Relaxed structures from a DFT study of interstitial O near the interface of amorphous HfO2 on amorphous InGaZn4O7

They can include metastable forms and reference structures, such as a clean host or a free molecule. Learned potentials proposed many of the starting structures, and made any amorphous part.

A periodic cell (Ga11Hf40In11O158Zn44), relaxed in r2SCAN:
264
Lattice="11 0 0 0 11 0 0 0 26.5684" pbc="T T T"
O 4.388 8.621 0.148
O 10.948 7.122 0.562
O 2.946 6.477 0.668
In 1.458 2.522 0.845
O 6.774 8.967 0.903
O 9.705 9.5 0.869
Zn 0.137 10.791 1.046
Zn 7.339 7.107 1.11
O 6.165 5.552 1.314
Zn 5.904 1.797 1.435
O 1.86 9.973 1.425
O 1.283 4.481 1.478
Zn 2.848 8.367 1.451
O 5.174 10.98 1.529
In 7.981 10.511 1.59
O 10.854 1.571 2.021
Zn 4.419 6.017 1.97
Zn 3.319 0.06 2.124
Zn 10.159 7.934 2.175
O 7.798 1.442 2.323
O 2.623 1.86 2.466
Zn 5.532 9.126 2.486
O 5.423 3.236 2.614
O 8.912 4.128 2.659
Zn 6.943 4.378 2.669
Ga 9.3 2.362 2.77
O 8.421 7.256 2.773
O 4.226 7.8 2.873
Zn 1.467 5.178 3.218
O 3.446 5.415 3.605
O 7.037 9.947 3.565
Zn 0.985 1.84 3.708
In 3.726 3.215 3.729
O 0.111 6.503 3.654
O 10.267 9.175 3.882
O 3.964 10.573 3.981
In 9.05 5.716 4.108
Zn 5.763 0.222 4.344
O 1.712 3.524 4.435
O 9.964 1.878 4.507
Zn 8.213 8.71 4.458
O 7.104 4.882 4.604
Ga 3.608 7.042 4.598
O 2.182 8.354 4.559
Zn 10.149 10.94 4.693
Ga 0.397 7.958 4.759
O 5.004 2.031 5.01
O 1.257 0.289 5.08
Ga 2.731 10.029 5.156
Zn 6.361 3.33 5.352
O 8.28 7.205 5.649
O 5.043 7.373 5.699
Zn 1.033 4.696 5.899
O 10.035 4.959 5.857
Zn 9.546 3.065 6.09
Zn 6.526 6.146 6.064
O 8.893 10.361 6.056
O 2.361 6.107 6.242
O 5.987 10.82 6.345
Ga 1.163 1.352 6.625
O 7.741 2.381 6.648
O 0.08 7.949 6.564
Zn 4.659 1.281 6.745
Zn 5.367 8.964 6.74
O 5.289 4.49 6.759
Ga 7.675 0.467 6.878
O 0.453 3.003 6.909
O 3.301 9.482 6.866
In 9.453 6.582 7.31
O 2.835 1.12 7.369
Zn 10.193 9.582 7.362
Zn 3.698 5.32 7.452
Zn 1.979 7.679 7.528
O 0.052 0.341 7.699
O 7.584 5.55 7.905
In 6.509 3.66 8.257
O 6.342 8.3 8.338
Ga 2.704 10.453 8.45
O 5.197 2.004 8.489
O 7.684 0.165 8.678
Zn 0.667 3.919 8.678
O 10.692 5.589 8.707
O 9.413 8.396 8.748
O 3.482 6.918 8.817
O 1.448 9.123 8.802
O 2.626 4.173 8.858
Zn 3.305 2.369 9.191
Ga 0.3 0.951 9.431
Zn 4.654 8.341 9.457
Zn 5.807 0.532 9.56
In 6.756 6.417 9.608
O 4.235 10.244 9.58
O 2.093 0.752 9.807
O 7.819 2.987 9.808
In 7.697 9.296 9.792
O 10.855 2.636 9.854
O 5.333 4.868 9.939
In 10.956 8.971 10.293
Zn 8.414 1.206 10.367
In 3.265 5.549 10.424
Ga 10.327 5.945 10.444
O 10.124 10.936 10.374
O 8.49 6.221 10.866
O 6.096 7.981 10.859
O 4 2.148 11.049
O 0.597 7.139 11.027
O 6.936 0.003 11.064
O 7.304 3.325 11.154
Zn 5.391 3.45 11.41
In 3.361 0.005 11.516
O 8.978 8.915 11.499
Zn 10.733 2.665 11.785
O 10.467 4.618 11.755
O 1.591 9.842 11.921
Zn 8.514 4.6 11.966
O 3.721 6.957 12.023
O 2.317 4.634 12.091
Zn 2.078 8.002 12.163
O 9.113 1.577 12.317
Zn 9.475 10.639 12.28
Zn 2.683 2.681 12.414
Zn 8.296 7.498 12.593
Ga 5.182 7.964 12.578
O 4.749 9.764 12.572
Zn 6.412 10.812 12.923
O 0.983 1.859 13.007
Zn 0.619 5.48 13.1
O 5.119 4.072 13.235
O 6.555 7.031 13.432
O 3.713 0.954 13.458
Zn 3.463 5.123 13.661
Zn 1.069 10.898 13.706
O 6.533 1.625 13.809
O 8.195 4.123 13.77
O 1.408 7.161 13.77
Ga 8.269 2.264 13.85
O 9.529 6.686 13.899
O 10.238 9.984 13.912
Zn 6.45 5.099 14.091
O 7.203 9.601 14.262
O 2.932 3.21 14.411
Zn 10.751 8.131 14.35
Zn 4.09 10.284 14.594
Hf 4.795 2.25 14.697
O 10.954 4.334 14.668
O 4.527 8.229 14.711
O 2.195 9.752 14.895
Hf 1.116 2.72 15.019
O 9.31 1.569 15.213
Hf 9.291 5.288 15.399
Hf 2.585 7.746 15.432
Hf 8.756 10.352 15.393
O 3.093 5.78 15.457
Hf 6.514 7.875 15.547
O 0.982 0.88 15.625
O 7.271 5.937 15.668
O 4.756 0.707 16.035
O 5.11 3.791 16.053
O 8.473 8.378 16.136
O 0.647 7.944 16.165
O 8.224 3.823 16.349
O 7.531 0.479 16.557
O 10.261 10.022 16.64
O 1.841 3.335 16.834
Hf 1.322 10.303 16.887
O 5.357 6.584 17.029
O 5.869 9.123 17.018
Hf 3.39 4.658 17.146
O 9.821 6.057 17.188
O 2.902 8.79 17.201
Hf 8.725 2.085 17.26
Hf 6.601 4.736 17.425
Hf 10.109 8.062 17.492
Hf 5.841 0.091 17.685
O 1.956 0.713 18.105
O 10.263 3.528 18.099
Hf 4.462 7.934 18.213
O 10.153 1.045 18.317
O 2.97 6.243 18.344
O 7.222 2.858 18.368
Hf 0.912 2.318 18.542
O 4.88 4.278 18.527
O 0.341 9.408 18.661
O 7.671 5.833 18.787
O 8.752 8.672 18.939
O 7.492 0.294 19.024
O 4.73 9.888 18.984
O 5.074 1.494 19.226
O 2.313 3.808 19.248
Hf 9.563 5.119 19.214
O 0.298 6.869 19.361
Hf 9.357 10.614 19.589
O 5.625 7.424 19.848
Hf 4.18 3.228 20.112
Hf 1.841 5.678 20.116
Hf 7.201 1.988 20.344
Hf 7.654 7.686 20.309
O 8.644 3.642 20.4
Hf 1.062 8.768 20.395
O 0.629 1.996 20.538
O 2.751 7.575 20.647
O 2.389 10.313 20.586
Hf 4.346 10.969 20.578
O 10.944 4.677 20.754
O 8.981 1.125 20.867
O 8.982 6.41 20.959
O 5.89 3.417 21.128
O 10.872 10.342 21.072
O 3.329 1.669 21.214
O 3.574 5.006 21.218
O 8.341 9.521 21.305
O 6.155 0.518 21.448
Hf 10.012 2.745 21.585
Hf 4.683 7.371 21.688
Hf 1.579 0.715 21.867
O 4.706 9.439 21.907
O 10.951 7.988 22.087
O 6.705 7.979 22.173
O 1.401 5.938 22.334
Hf 10.213 5.9 22.495
O 7.847 2.531 22.683
O 5.743 5.881 22.662
Hf 6.591 10.032 22.725
Hf 9.881 9.869 22.866
O 10.83 1.149 22.964
O 1.724 3.245 22.957
Hf 6.537 4.065 22.99
O 1.636 9.726 23.034
O 10.296 3.941 23.22
Hf 2.944 4.669 23.162
O 3.569 7.293 23.384
O 8.272 5.482 23.457
Hf 1.539 7.713 23.479
O 4.618 3.48 23.646
O 8.275 10.883 23.579
O 2.355 0.993 23.812
O 8.831 8.262 23.794
Hf 7.102 7.072 24.108
O 5.717 0.596 24.248
Hf 0.531 2.469 24.498
O 10.956 6.718 24.494
O 6.052 8.889 24.515
Hf 7.752 1.507 24.665
O 10.771 9.678 24.757
Hf 4.056 1.883 24.867
Zn 9.131 4.144 24.918
O 2.455 5.678 24.871
O 7.172 3.575 24.989
Hf 1.835 10.428 25.038
O 9.536 2.099 25.123
O 5.591 6.114 25.267
O 2.135 8.405 25.306
Hf 3.906 7.164 25.488
O 2.391 2.924 25.588
Hf 9.841 8.098 25.654
O 3.66 0.031 25.788
O 10.977 4.108 25.753
O 8.186 6.989 25.919
O 0.805 0.893 26.058
Hf 5.558 10.186 26.068
O 7.278 0.397 26.33
Zn 5.892 4.399 26.271
O 5.091 2.609 26.401
Hf 1.084 5.649 26.41

A periodic cell (Ga11Hf40In11O158Zn44, charge -1, net moment 1 μB), relaxed in r2SCAN:
264
Lattice="11 0 0 0 11 0 0 0 26.5684" pbc="T T T"
O 4.404 8.587 0.146
O 10.949 7.103 0.56
O 2.95 6.461 0.678
In 1.465 2.511 0.837
O 6.777 8.951 0.929
O 9.718 9.485 0.867
Zn 0.149 10.78 1.048
Zn 7.346 7.089 1.119
O 6.177 5.534 1.318
Zn 5.903 1.771 1.434
O 1.877 9.96 1.413
O 1.276 4.47 1.473
Zn 2.871 8.355 1.464
O 5.169 10.959 1.517
In 7.992 10.495 1.596
O 10.851 1.57 2.005
Zn 4.439 6.017 1.987
Zn 3.323 0.054 2.14
Zn 10.158 7.918 2.182
O 7.806 1.437 2.291
O 2.62 1.851 2.466
Zn 5.539 9.133 2.521
O 5.38 3.233 2.551
O 8.88 4.126 2.686
Zn 6.902 4.351 2.724
Ga 9.297 2.365 2.767
O 8.418 7.26 2.78
O 4.235 7.8 2.892
Zn 1.478 5.191 3.203
O 3.457 5.416 3.604
O 0.112 6.516 3.648
O 7.031 9.971 3.586
Zn 0.981 1.845 3.705
In 3.737 3.212 3.738
O 10.255 9.186 3.892
O 3.967 10.609 4.007
In 9.016 5.727 4.124
Zn 5.768 0.237 4.409
O 1.715 3.533 4.408
O 9.974 1.888 4.496
O 2.182 8.381 4.545
Zn 8.207 8.749 4.505
O 7.062 4.898 4.633
Ga 3.592 7.034 4.635
Zn 10.137 10.954 4.704
Ga 0.402 7.971 4.756
O 5.036 2.084 5.03
O 1.239 0.299 5.09
Ga 2.723 10.051 5.17
Zn 6.398 3.367 5.543
O 8.267 7.223 5.663
O 5.033 7.389 5.732
Zn 1.036 4.719 5.859
O 10.033 4.984 5.854
Zn 9.556 3.082 6.102
Zn 6.515 6.158 6.123
O 8.858 10.374 6.055
O 2.37 6.125 6.184
O 5.975 10.854 6.408
Ga 1.143 1.372 6.634
O 7.789 2.393 6.648
O 0.088 7.975 6.566
Zn 4.651 1.347 6.762
Zn 5.303 8.977 6.824
Ga 7.679 0.517 6.909
O 0.475 3.045 6.88
O 5.302 4.513 6.873
O 3.266 9.496 6.883
O 2.818 1.122 7.348
In 9.44 6.602 7.318
Zn 10.183 9.608 7.34
Zn 3.7 5.407 7.463
Zn 1.962 7.733 7.541
O 10.989 0.389 7.698
O 7.585 5.6 7.957
O 6.261 8.401 8.431
O 5.138 2.052 8.514
Ga 2.677 10.507 8.459
In 6.372 3.803 8.562
Zn 0.697 4.006 8.637
O 7.717 0.323 8.73
O 10.723 5.682 8.705
O 3.417 6.977 8.745
O 9.351 8.464 8.723
O 1.392 9.211 8.805
O 2.64 4.216 8.911
Zn 3.293 2.42 9.261
Ga 0.224 0.998 9.434
Zn 5.764 0.575 9.556
In 6.787 6.593 9.635
O 4.184 10.29 9.612
O 10.779 2.715 9.718
Zn 4.559 8.348 9.67
O 2.042 0.856 9.798
In 7.683 9.44 9.841
O 5.342 5.122 9.984
In 10.878 9.019 10.25
O 7.176 3.152 10.409
In 3.344 5.636 10.43
O 10.109 0.007 10.485
Zn 8.252 1.431 10.451
Ga 10.318 6.011 10.451
O 8.463 6.089 10.873
O 0.555 7.243 11.038
O 6.23 8.174 10.96
O 6.876 0.097 11.075
O 4.023 2.133 11.145
In 3.334 0.064 11.503
O 8.989 8.863 11.47
Zn 10.913 2.787 11.648
O 3.761 7.461 11.56
Zn 5.717 3.013 11.74
Zn 8.504 4.223 11.651
O 10.574 4.702 11.697
O 9.076 2.302 11.996
O 1.602 9.968 11.97
O 2.45 4.785 12.142
Zn 2.034 8.104 12.122
Zn 9.556 10.549 12.323
Zn 2.668 2.81 12.379
Zn 8.289 7.381 12.518
Ga 5.198 8.112 12.617
O 4.767 9.979 12.709
O 0.98 1.95 12.972
Zn 0.69 5.519 13.042
Zn 6.571 10.913 13.006
O 5.068 4.117 13.273
O 6.521 7.014 13.372
O 6.4 1.927 13.539
O 8.462 0.403 13.627
O 3.575 0.959 13.575
O 8.207 4.17 13.647
O 1.545 7.166 13.731
Ga 8.407 2.262 13.768
Zn 3.436 5.008 13.848
Zn 1.114 10.795 13.752
Zn 6.519 5.123 13.94
O 9.479 6.659 13.904
O 10.374 9.765 13.937
Zn 10.803 7.961 14.337
O 2.896 3.059 14.394
O 6.967 9.452 14.375
O 0.12 4.534 14.649
O 4.482 8.098 14.612
Hf 4.806 2.322 14.745
Zn 4.181 10.229 14.683
Hf 0.868 2.657 14.998
O 2.302 9.705 14.97
O 9.72 2.271 15.243
Hf 9.287 5.172 15.3
Hf 8.713 10.177 15.273
O 0.973 0.769 15.544
Hf 2.595 7.682 15.467
Hf 6.478 7.792 15.517
O 3.016 5.694 15.565
O 7.225 5.891 15.628
O 4.903 0.67 15.957
O 5.013 3.754 16.137
O 8.449 8.269 16.108
O 0.66 7.916 16.171
O 7.699 0.563 16.397
O 8.101 3.852 16.361
O 10.201 9.987 16.627
O 1.768 3.243 16.782
Hf 1.277 10.236 16.853
O 5.329 6.567 17.04
O 5.872 9.097 16.996
O 9.793 6.001 17.14
Hf 8.804 2.142 17.195
Hf 3.316 4.566 17.244
O 2.893 8.722 17.25
Hf 6.579 4.767 17.42
Hf 10.052 8.004 17.428
Hf 5.944 0.054 17.645
O 1.95 0.649 18.057
O 10.277 3.519 18.118
Hf 4.472 7.924 18.224
O 10.191 1.026 18.282
O 7.268 2.809 18.357
O 2.965 6.198 18.399
Hf 0.921 2.256 18.517
O 4.888 4.259 18.57
O 0.295 9.359 18.652
O 7.671 5.828 18.802
O 7.534 0.213 18.947
O 8.749 8.617 18.92
O 4.775 9.893 18.939
O 5.115 1.464 19.201
O 2.34 3.761 19.197
Hf 9.578 5.112 19.199
O 0.303 6.806 19.373
Hf 9.407 10.563 19.525
O 5.631 7.408 19.858
Hf 4.215 3.19 20.127
Hf 1.849 5.633 20.131
Hf 7.231 1.956 20.284
Hf 7.669 7.649 20.307
O 8.65 3.627 20.407
Hf 1.067 8.721 20.367
O 0.658 1.958 20.528
Hf 4.371 10.935 20.546
O 2.409 10.264 20.551
O 2.752 7.532 20.679
O 9.006 1.092 20.799
O 10.958 4.632 20.754
O 8.998 6.379 20.968
O 5.927 3.361 21.129
O 10.897 10.304 21.052
O 3.35 1.617 21.2
O 3.58 4.941 21.223
O 8.374 9.485 21.285
O 6.191 0.47 21.4
Hf 10.024 2.708 21.562
Hf 4.701 7.349 21.695
Hf 1.595 0.661 21.847
O 4.715 9.416 21.896
O 10.974 7.954 22.074
O 6.719 7.962 22.176
O 1.416 5.895 22.346
Hf 10.233 5.858 22.494
O 5.776 5.845 22.642
O 7.888 2.491 22.688
Hf 6.604 10.016 22.716
Hf 9.892 9.831 22.838
O 10.845 1.109 22.943
O 1.752 3.214 22.957
Hf 6.577 4.028 22.983
O 1.667 9.693 23.023
O 10.317 3.897 23.209
Hf 2.97 4.634 23.174
O 3.589 7.245 23.389
O 8.297 5.448 23.467
Hf 1.56 7.684 23.464
O 4.649 3.445 23.634
O 8.296 10.848 23.565
O 2.358 0.961 23.8
O 8.854 8.224 23.781
Hf 7.119 7.045 24.103
O 5.743 0.56 24.217
Hf 0.556 2.425 24.482
O 10.976 6.691 24.493
O 6.07 8.857 24.514
Hf 7.776 1.472 24.66
O 10.79 9.648 24.738
Hf 4.077 1.847 24.85
Zn 9.159 4.098 24.911
O 2.478 5.636 24.886
O 7.198 3.542 24.987
Hf 1.851 10.395 25.031
O 9.562 2.058 25.119
O 5.606 6.078 25.259
O 2.151 8.37 25.295
Hf 3.919 7.125 25.496
O 2.419 2.881 25.581
Hf 9.857 8.08 25.647
O 0.008 4.072 25.743
O 3.685 10.991 25.758
O 8.19 6.99 25.92
O 0.826 0.863 26.051
Hf 5.575 10.148 26.069
O 7.298 0.349 26.315
Zn 5.919 4.368 26.281
O 5.127 2.564 26.37
Hf 1.091 5.634 26.406

A periodic cell (Ga11Hf40In11O158Zn44), relaxed in HSE06:
264
Lattice="11 0 0 0 11 0 0 0 26.5684" pbc="T T T"
O 4.389 8.606 0.128
O 10.945 7.114 0.556
O 2.939 6.47 0.652
In 1.47 2.519 0.834
O 6.767 8.952 0.904
O 9.701 9.495 0.88
Zn 0.136 10.792 1.037
Zn 7.339 7.089 1.101
O 6.153 5.54 1.31
Zn 5.905 1.779 1.427
Zn 2.848 8.363 1.43
O 1.861 9.971 1.404
O 1.28 4.472 1.454
O 5.165 10.965 1.513
In 7.969 10.492 1.576
O 10.866 1.578 2.008
Zn 4.412 6.028 1.969
Zn 3.311 0.061 2.125
Zn 10.156 7.92 2.178
O 7.822 1.418 2.285
O 2.626 1.865 2.448
Zn 5.52 9.123 2.481
O 5.427 3.207 2.617
Ga 9.303 2.352 2.748
O 8.901 4.113 2.665
Zn 6.928 4.371 2.673
O 8.423 7.229 2.772
O 4.205 7.801 2.872
Zn 1.473 5.167 3.194
O 3.451 5.403 3.595
O 7.026 9.937 3.559
Zn 0.986 1.837 3.7
In 3.729 3.203 3.716
O 0.108 6.483 3.667
O 10.261 9.154 3.898
O 3.939 10.572 3.986
In 9.043 5.694 4.106
Zn 5.738 0.181 4.381
O 1.721 3.517 4.413
Zn 8.205 8.676 4.423
O 9.959 1.869 4.483
O 7.098 4.872 4.602
Ga 3.588 7.027 4.603
O 2.168 8.347 4.571
Zn 10.137 10.932 4.689
Ga 0.39 7.935 4.771
O 4.988 2.038 5.016
O 1.249 0.289 5.079
Ga 2.714 10.021 5.162
Zn 6.355 3.326 5.378
O 8.278 7.188 5.646
O 5.025 7.372 5.695
Zn 1.024 4.676 5.874
O 10.021 4.942 5.852
Zn 6.512 6.145 6.044
Zn 9.542 3.041 6.076
O 8.873 10.387 6.05
O 2.35 6.093 6.2
O 5.958 10.806 6.371
Ga 1.163 1.333 6.63
O 0.067 7.94 6.575
O 7.73 2.374 6.654
Zn 4.649 1.296 6.753
O 5.293 4.493 6.778
Zn 5.299 8.928 6.828
Ga 7.644 0.465 6.882
O 0.454 2.986 6.899
O 3.264 9.479 6.879
In 9.439 6.558 7.299
Zn 10.147 9.579 7.331
O 2.83 1.1 7.369
Zn 3.69 5.343 7.434
Zn 1.98 7.689 7.53
O 0.06 0.319 7.702
O 7.576 5.561 7.931
In 6.496 3.685 8.278
O 6.242 8.292 8.434
O 5.192 2.023 8.499
Ga 2.702 10.451 8.477
O 7.663 0.151 8.676
Zn 0.651 3.915 8.669
O 10.681 5.593 8.703
O 9.35 8.401 8.72
O 3.461 6.901 8.753
O 1.446 9.127 8.845
O 2.607 4.178 8.886
Zn 3.305 2.382 9.202
Ga 0.314 0.945 9.424
Zn 5.795 0.525 9.546
In 6.758 6.45 9.619
O 4.221 10.245 9.624
Zn 4.567 8.299 9.68
O 2.101 0.779 9.804
O 10.839 2.623 9.84
O 7.771 2.978 9.83
In 7.656 9.31 9.814
O 5.338 4.911 9.972
In 10.865 8.96 10.212
Zn 8.419 1.203 10.356
In 3.273 5.581 10.395
Ga 10.329 5.956 10.436
O 10.13 10.946 10.363
O 8.503 6.205 10.863
O 6.254 8.008 10.949
O 0.55 7.191 11.013
O 6.941 0.034 11.062
O 3.989 2.189 11.07
O 7.311 3.35 11.147
Zn 5.396 3.479 11.434
In 3.377 0.054 11.539
O 8.996 8.933 11.479
O 3.747 7.35 11.567
O 10.529 4.632 11.739
Zn 10.738 2.663 11.769
Zn 8.569 4.586 11.956
O 1.616 9.966 11.99
Zn 2.032 8.094 12.091
O 2.451 4.764 12.163
O 9.124 1.585 12.322
Zn 9.524 10.643 12.271
Zn 2.699 2.743 12.44
Zn 8.267 7.504 12.55
Ga 5.178 8.024 12.595
O 4.782 9.834 12.612
Zn 6.449 10.847 12.926
O 0.998 1.938 13.019
Zn 0.657 5.508 13.096
O 5.14 4.066 13.281
O 6.528 7.028 13.438
O 3.735 1.004 13.473
O 1.463 7.207 13.715
Zn 1.087 10.922 13.73
O 6.561 1.638 13.844
O 8.229 4.132 13.764
Zn 3.489 5.023 13.842
Ga 8.291 2.275 13.855
O 9.518 6.702 13.887
O 10.24 9.997 13.921
Zn 6.495 5.11 14.076
Zn 10.756 8.134 14.314
O 7.218 9.6 14.266
O 2.929 3.196 14.464
O 4.509 8.177 14.634
Zn 4.095 10.306 14.587
Hf 4.815 2.248 14.722
O 10.974 4.374 14.671
O 2.226 9.78 14.942
Hf 1.093 2.729 15.036
O 9.32 1.588 15.223
Hf 9.298 5.308 15.398
Hf 2.577 7.758 15.418
Hf 8.765 10.35 15.403
O 3.047 5.79 15.544
Hf 6.526 7.877 15.531
O 0.971 0.883 15.62
O 7.284 5.944 15.671
O 4.776 0.706 16.041
O 5.083 3.801 16.085
O 0.635 7.937 16.126
O 8.475 8.382 16.142
O 8.226 3.84 16.35
O 7.551 0.478 16.571
O 10.27 10.017 16.644
O 1.812 3.333 16.85
Hf 1.326 10.306 16.891
O 5.378 6.591 17.025
O 5.844 9.129 16.977
Hf 3.369 4.642 17.216
O 9.829 6.06 17.198
O 2.898 8.757 17.203
Hf 8.736 2.1 17.258
Hf 6.596 4.737 17.422
Hf 10.118 8.064 17.487
Hf 5.855 0.087 17.688
O 1.954 0.719 18.099
O 10.258 3.52 18.095
Hf 4.478 7.931 18.2
O 10.148 1.042 18.322
O 7.221 2.846 18.358
O 3 6.244 18.404
Hf 0.903 2.312 18.548
O 4.89 4.273 18.551
O 0.357 9.394 18.649
O 7.669 5.827 18.791
O 8.764 8.661 18.94
O 7.486 0.274 19.036
O 4.744 9.88 18.975
O 5.079 1.482 19.23
O 2.33 3.809 19.229
Hf 9.552 5.107 19.22
O 0.325 6.875 19.381
Hf 9.352 10.607 19.591
O 5.628 7.431 19.851
Hf 4.184 3.216 20.127
Hf 1.844 5.675 20.14
Hf 7.199 1.975 20.34
Hf 7.661 7.678 20.308
O 8.647 3.625 20.391
Hf 1.062 8.756 20.394
O 0.63 1.991 20.54
O 2.394 10.3 20.591
Hf 4.35 10.956 20.573
O 10.942 4.669 20.746
O 2.733 7.561 20.711
O 8.978 1.117 20.864
O 8.987 6.398 20.952
O 5.895 3.401 21.131
O 10.87 10.327 21.065
O 3.332 1.65 21.206
O 3.563 4.969 21.233
O 8.348 9.509 21.301
O 6.152 0.508 21.445
Hf 10.008 2.73 21.585
Hf 4.693 7.371 21.694
Hf 1.579 0.704 21.865
O 4.716 9.431 21.905
O 10.956 7.971 22.084
O 6.714 7.973 22.17
O 1.395 5.91 22.344
Hf 10.214 5.889 22.493
O 7.848 2.524 22.679
O 5.756 5.876 22.655
Hf 6.6 10.025 22.722
Hf 9.892 9.851 22.866
O 10.832 1.14 22.956
O 1.718 3.216 22.956
Hf 6.539 4.058 22.988
O 1.609 9.717 23.031
O 10.294 3.933 23.208
Hf 2.933 4.64 23.169
O 3.578 7.277 23.386
O 8.277 5.476 23.454
Hf 1.55 7.697 23.463
O 4.618 3.471 23.642
O 8.284 10.87 23.571
O 2.361 0.97 23.802
O 8.842 8.254 23.792
Hf 7.109 7.068 24.105
O 5.728 0.587 24.24
Hf 0.528 2.453 24.497
O 10.965 6.717 24.489
O 6.067 8.884 24.504
Hf 7.752 1.492 24.656
O 10.77 9.675 24.766
Hf 4.059 1.866 24.86
Zn 9.132 4.125 24.906
O 2.455 5.669 24.865
O 7.172 3.56 24.976
Hf 1.836 10.417 25.03
O 9.534 2.092 25.116
O 5.596 6.11 25.258
O 2.141 8.394 25.284
Hf 3.905 7.147 25.48
O 2.395 2.908 25.576
O 10.984 4.099 25.736
Hf 9.848 8.093 25.652
O 3.668 0.016 25.765
O 8.193 6.986 25.912
O 0.813 0.891 26.047
Hf 5.561 10.171 26.063
O 7.281 0.373 26.315
Zn 5.89 4.389 26.26
O 5.094 2.593 26.388
Hf 1.08 5.644 26.395
